Relaxed surfaces of Ag13Zn2 (C2/m)

Miller indices refer to the conventional cell with roughly a = 9.5 Å, b = 8.6 Å, c = 7.0 Å, beta = 119.5°. A slab's termination, or an adsorbate's site, needn't be the most stable one. Unless it was free, the lattice is the bulk crystal's, which may come from another functional.

A (131) slab with NH3 added as an adsorbate (Ag52H3NZn8), relaxed in r2SCAN with the first 30 atoms held:
64
Lattice="7.6169 0 0 2.7709 14.1468 0 0 0 21.4848" pbc="T T F"
Ag 5.943 0.34 5.955
Ag 1.104 1.285 6.004
Ag 6.521 3.137 5.996
Ag 1.64 4.054 5.974
Ag 4.357 5.018 5.97
Ag 7.056 5.991 5.967
Ag 2.236 6.923 5.969
Ag 7.6 8.777 5.971
Ag 2.758 9.731 5.974
Ag 5.476 10.658 5.964
Ag 8.219 11.618 6.02
Ag 3.29 12.566 6.008
Ag 6.026 13.542 5.985
Zn 3.807 2.197 6.062
Zn 4.908 7.837 6.068
Ag 7.608 0.004 8.315
Ag 2.707 0.959 8.331
Ag 5.451 1.889 8.333
Zn 8.151 2.831 8.333
Ag 3.256 3.75 8.311
Ag 1.113 5.633 8.294
Ag 3.845 6.596 8.348
Ag 6.529 7.537 8.347
Ag 9.259 8.516 8.317
Ag 4.361 9.443 8.31
Zn 2.233 11.31 8.329
Ag 4.927 12.255 8.338
Ag 7.671 13.176 8.348
Ag 6.008 4.708 8.352
Ag 7.108 10.397 8.357
Ag 7.095 1.591 10.642
Ag 2.165 2.528 10.624
Ag 7.611 4.414 10.624
Zn 5.464 6.31 10.631
Ag 6.007 9.139 10.649
Ag 8.721 10.11 10.625
Ag 3.847 11.025 10.641
Ag 9.284 12.889 10.633
Ag 4.358 0.613 10.672
Ag 4.887 3.488 10.676
Ag 2.731 5.394 10.71
Ag 8.175 7.245 10.677
Ag 3.283 8.162 10.684
Zn 6.536 11.981 10.678
Ag 4.416 13.834 10.68
Zn 1.106 1.286 12.945
Ag 6.015 0.355 13.027
Ag 3.763 2.209 13.023
Ag 6.564 3.132 13.032
Ag 1.631 4.071 12.994
Ag 4.378 5.058 12.981
Ag 7.074 5.984 12.958
Ag 4.915 7.856 12.96
Ag 7.659 8.818 13.011
Ag 2.744 9.761 12.992
Ag 5.473 10.721 12.988
Ag 8.168 11.667 12.966
Ag 3.298 12.632 13.035
Ag 6.011 13.554 13.023
Zn 2.186 6.954 13.083
N 2.192 6.857 15.264
H 1.562 6.137 15.604
H 3.127 6.643 15.597
H 1.908 7.745 15.665

A (131) slab with NH3 added as an adsorbate (Ag52H3NZn8), relaxed in r2SCAN with the first 30 atoms held:
64
Lattice="7.6169 0 0 2.7709 14.1468 0 0 0 21.4848" pbc="T T F"
Ag 5.943 0.34 5.955
Ag 1.104 1.285 6.004
Ag 6.521 3.137 5.996
Ag 1.64 4.054 5.974
Ag 4.357 5.018 5.97
Ag 7.056 5.991 5.967
Ag 2.236 6.923 5.969
Ag 7.6 8.777 5.971
Ag 2.758 9.731 5.974
Ag 5.476 10.658 5.964
Ag 8.219 11.618 6.02
Ag 3.29 12.566 6.008
Ag 6.026 13.542 5.985
Zn 3.807 2.197 6.062
Zn 4.908 7.837 6.068
Ag 7.608 0.004 8.315
Ag 2.707 0.959 8.331
Ag 5.451 1.889 8.333
Zn 8.151 2.831 8.333
Ag 3.256 3.75 8.311
Ag 1.113 5.633 8.294
Ag 3.845 6.596 8.348
Ag 6.529 7.537 8.347
Ag 9.259 8.516 8.317
Ag 4.361 9.443 8.31
Zn 2.233 11.31 8.329
Ag 4.927 12.255 8.338
Ag 7.671 13.176 8.348
Ag 6.008 4.708 8.352
Ag 7.108 10.397 8.357
Ag 7.102 1.596 10.638
Ag 2.17 2.535 10.639
Ag 7.62 4.421 10.637
Zn 5.473 6.296 10.643
Ag 8.164 7.24 10.646
Zn 6.533 11.985 10.646
Ag 9.291 12.891 10.624
Ag 4.367 0.618 10.673
Ag 4.898 3.493 10.69
Ag 2.752 5.374 10.664
Ag 3.281 8.185 10.684
Ag 6.007 9.131 10.652
Ag 8.729 10.101 10.658
Ag 3.837 11.015 10.669
Ag 4.428 13.841 10.668
Zn 1.116 1.314 12.947
Zn 2.198 6.901 12.896
Ag 8.168 11.701 12.942
Ag 6.023 0.372 13.029
Ag 3.774 2.219 13.027
Ag 6.577 3.147 13.029
Ag 1.656 4.106 13.024
Ag 4.372 5.077 13.01
Ag 7.114 5.99 13
Ag 4.923 7.834 12.955
Ag 7.661 8.79 13.013
Ag 5.517 10.735 12.951
Ag 3.312 12.671 13.006
Ag 6.013 13.573 13.026
Ag 2.754 9.744 13.069
N 2.803 9.857 15.464
H 3.759 9.887 15.798
H 2.327 10.684 15.805
H 2.354 9.046 15.872
